Relaxed structures: Pna21 ZnSiN2(010) on Fm-3m SrO(100)

1 cell of ZnSiN2(010) on 2 of SrO(100), with [100] along [001]; the film is strained by +2.6% and −1.5% in the plane and −0.1% along its normal. The learned potential PET-MAD placed the film on the substrate, for up to three pairs of terminations. DFT then relaxed up to 6 Å on each side of the interface, with the rest of the substrate held and the rest of the film rigid, and the same atoms of each slab alone.

The interface (24 N, 14 O, 12 Si, 14 Sr and 12 Zn atoms), relaxed in r2SCAN+rVV10:
76
Lattice="3.6408 3.6408 0 -3.6408 3.6408 0 0 0 50.4" pbc="T T F"
Sr 0 0 7.69
Sr 0 3.641 7.69
O -1.822 5.457 7.76
O 1.819 5.457 7.76
O -0.001 0.001 10.241
Sr -1.82 1.822 10.24
Sr 1.821 1.822 10.24
O -0.001 3.642 10.241
Sr 0 0 12.821
O -1.82 1.82 12.821
O 1.82 1.82 12.821
Sr 0 3.641 12.821
O 0 0 15.396
Sr -1.82 1.82 15.396
Sr 1.82 1.82 15.396
O 0 3.641 15.396
Sr 0 0 17.97
O -1.82 1.82 17.97
O 1.82 1.82 17.97
Sr 0 3.641 17.97
O -0.003 0.005 20.549
Sr 1.815 1.818 20.478
O 0.016 3.629 20.5
Sr -1.819 1.831 20.568
O 1.79 5.481 22.974
Sr -0.011 3.712 23.175
Sr 3.561 3.627 23.264
O -1.714 5.401 23.746
Si 1.366 1.767 25.402
N 0.224 2.996 25.388
Zn -1.595 2.402 25.592
N -2.969 3.824 25.585
N -1.133 5.638 26.709
Si 3.3 3.521 26.959
Zn 0.207 4.114 26.975
N 2.11 4.805 27.163
N -2.949 3.394 28.365
Zn 1.434 1.667 28.5
Si -1.636 2.224 28.545
N -0.109 3.042 28.703
N 1.706 4.865 29.94
Zn 3.245 3.483 30.082
Si 0.178 4.044 30.099
N -1.133 5.219 30.245
N 0.295 3.001 31.481
Si 1.468 1.692 31.643
Zn -1.613 2.266 31.655
N -2.996 3.808 31.809
N -1.175 5.627 33.047
Si 3.288 3.512 33.214
Zn 0.208 4.085 33.202
N 2.115 4.821 33.374
N -2.947 3.399 34.6
Zn 1.423 1.66 34.777
Si -1.643 2.222 34.762
N -0.117 3.042 34.931
N 1.704 4.863 36.165
Zn 3.244 3.48 36.319
Si 0.179 4.042 36.332
N -1.126 5.218 36.497
N 0.295 3.001 37.721
Si 1.47 1.691 37.884
Zn -1.611 2.272 37.883
N -2.995 3.807 38.038
N -1.182 5.626 39.292
Si 3.288 3.513 39.44
Zn 0.22 4.109 39.396
N 2.125 4.84 39.599
N -2.955 3.4 40.836
Si -1.64 2.236 41.01
Zn 1.382 1.637 41.084
N -0.103 3.033 41.184
Si 0.132 4.334 42.268
Zn 2.999 3.413 42.434
N 1.726 4.858 42.381
N -1.145 5.24 42.73

The strained slab of Pna21 ZnSiN2(010) alone (24 N, 12 Si and 12 Zn atoms), relaxed in r2SCAN+rVV10:
48
Lattice="3.6408 3.6408 0 -3.6408 3.6408 0 0 0 30.72" pbc="T T F"
N 0.262 3.023 6.617
Zn -1.55 2.492 6.902
N -2.982 3.794 6.962
Si 1.179 1.746 7.063
N -1.163 5.619 8.156
Si 3.276 3.513 8.327
Zn 0.232 4.132 8.259
N 2.114 4.825 8.513
N -2.97 3.387 9.742
Zn 1.402 1.648 9.947
Si -1.644 2.227 9.904
N -0.115 3.054 10.057
N 1.704 4.867 11.307
Zn 3.236 3.482 11.458
Si 0.178 4.042 11.463
N -1.132 5.216 11.63
N 0.29 3 12.854
Si 1.463 1.692 13.017
Zn -1.618 2.265 13.029
N -3.001 3.807 13.183
N -1.18 5.627 14.421
Si 3.283 3.512 14.587
Zn 0.203 4.084 14.575
N 2.111 4.82 14.748
N -2.952 3.398 15.973
Si -1.648 2.221 16.135
Zn 1.419 1.659 16.15
N -0.122 3.041 16.305
N 1.699 4.863 17.538
Zn 3.239 3.479 17.693
Si 0.174 4.041 17.706
N -1.131 5.218 17.87
N 0.29 3 19.094
Si 1.465 1.691 19.258
Zn -1.616 2.271 19.256
N -3 3.807 19.411
N -1.186 5.626 20.666
Si 3.283 3.512 20.813
Zn 0.216 4.108 20.769
N 2.12 4.839 20.973
N -2.96 3.399 22.209
Si -1.645 2.236 22.383
Zn 1.377 1.637 22.458
N -0.108 3.032 22.557
Si 0.127 4.333 23.641
Zn 2.994 3.413 23.807
N 1.721 4.857 23.754
N -1.149 5.239 24.103

The interface (24 N, 14 O, 12 Si, 14 Sr and 12 Zn atoms), relaxed in r2SCAN+rVV10:
76
Lattice="3.6408 3.6408 0 -3.6408 3.6408 0 0 0 50.4" pbc="T T F"
Sr 0 0 7.698
Sr 0 3.641 7.698
O -1.822 5.457 7.769
O 1.819 5.457 7.769
O -0.001 0.001 10.25
Sr -1.82 1.822 10.248
Sr 1.821 1.822 10.248
O -0.001 3.642 10.25
Sr 0 0 12.83
O -1.82 1.82 12.83
O 1.82 1.82 12.83
Sr 0 3.641 12.83
O 0 0 15.404
Sr -1.82 1.82 15.404
Sr 1.82 1.82 15.404
O 0 3.641 15.404
Sr 0 0 17.979
O -1.82 1.82 17.979
O 1.82 1.82 17.979
Sr 0 3.641 17.979
Sr -1.815 1.834 20.494
O -0.003 3.63 20.498
Sr 1.814 1.82 20.578
O 0.001 7.276 20.559
O -1.796 5.462 23.014
Sr 0.058 3.755 23.151
Sr 3.588 3.667 23.262
O 1.812 5.425 23.688
N -0.092 3.022 25.342
Si -1.607 2.293 25.368
Zn 1.331 1.705 25.477
N -2.929 3.401 25.56
N 2.067 4.758 26.66
Si 3.273 3.499 26.905
Zn 0.187 4.086 26.947
N -1.172 5.611 27.099
N -3.026 3.8 28.323
Zn -1.635 2.244 28.433
Si 1.445 1.68 28.498
N 0.264 2.974 28.659
N -1.148 5.205 29.877
Zn 3.221 3.472 30.05
Si 0.156 4.028 30.033
N 1.682 4.855 30.187
N -0.14 3.03 31.432
Zn 1.399 1.647 31.587
Si -1.665 2.209 31.6
N -2.97 3.385 31.765
N 2.091 4.809 32.989
Si 3.264 3.5 33.151
Zn 0.183 4.073 33.162
N -1.2 5.615 33.317
N -3.02 3.794 34.555
Si 1.444 1.679 34.721
Zn -1.637 2.252 34.709
N 0.271 2.988 34.881
N -1.151 5.206 36.107
Zn 3.22 3.467 36.284
Si 0.153 4.029 36.269
N 1.679 4.849 36.438
N -0.14 3.03 37.672
Zn 1.397 1.647 37.815
Si -1.666 2.209 37.842
N -2.972 3.387 37.996
N 2.089 4.816 39.236
Si 3.264 3.506 39.38
Zn 0.188 4.086 39.355
N -1.207 5.618 39.534
N -3.014 3.792 40.789
Si 1.456 1.661 40.962
Zn -1.611 2.291 41.023
N 0.269 2.964 41.13
Si 0.301 4.294 42.2
N -1.09 5.217 42.292
Zn 3.036 3.489 42.415
N 1.756 4.862 42.713

The strained slab of Pna21 ZnSiN2(010) alone (24 N, 12 Si and 12 Zn atoms), relaxed in r2SCAN+rVV10:
48
Lattice="3.6408 3.6408 0 -3.6408 3.6408 0 0 0 30.72" pbc="T T F"
N -0.067 3.055 6.576
Zn 1.224 1.683 6.876
N -2.911 3.405 6.999
Si -1.522 2.479 7.077
N 2.088 4.788 8.157
Si 3.276 3.485 8.326
Zn 0.204 4.117 8.271
N -1.193 5.614 8.502
N -3.031 3.802 9.757
Si 1.441 1.689 9.912
Zn -1.636 2.269 9.932
N 0.268 2.998 10.059
N -1.153 5.213 11.297
Si 0.151 4.035 11.449
Zn 3.216 3.476 11.477
N 1.678 4.856 11.626
N -0.143 3.039 12.857
Zn 1.396 1.656 13.012
Si -1.669 2.218 13.025
N -2.973 3.394 13.19
N 2.088 4.817 14.414
Si 3.261 3.509 14.576
Zn 0.18 4.082 14.588
N -1.203 5.624 14.742
N -3.022 3.803 15.98
Si 1.441 1.688 16.146
Zn -1.64 2.26 16.134
N 0.268 2.997 16.306
N -1.154 5.215 17.532
Zn 3.217 3.476 17.709
Si 0.15 4.038 17.694
N 1.676 4.858 17.863
N -0.143 3.039 19.097
Zn 1.394 1.656 19.24
Si -1.669 2.218 19.267
N -2.975 3.396 19.421
N 2.086 4.825 20.661
Si 3.261 3.515 20.805
Zn 0.185 4.095 20.78
N -1.21 5.627 20.959
N -3.017 3.801 22.215
Si 1.453 1.669 22.387
Zn -1.614 2.3 22.448
N 0.266 2.973 22.555
Si 0.298 4.303 23.625
N -1.093 5.226 23.717
Zn 3.033 3.498 23.84
N 1.753 4.87 24.138
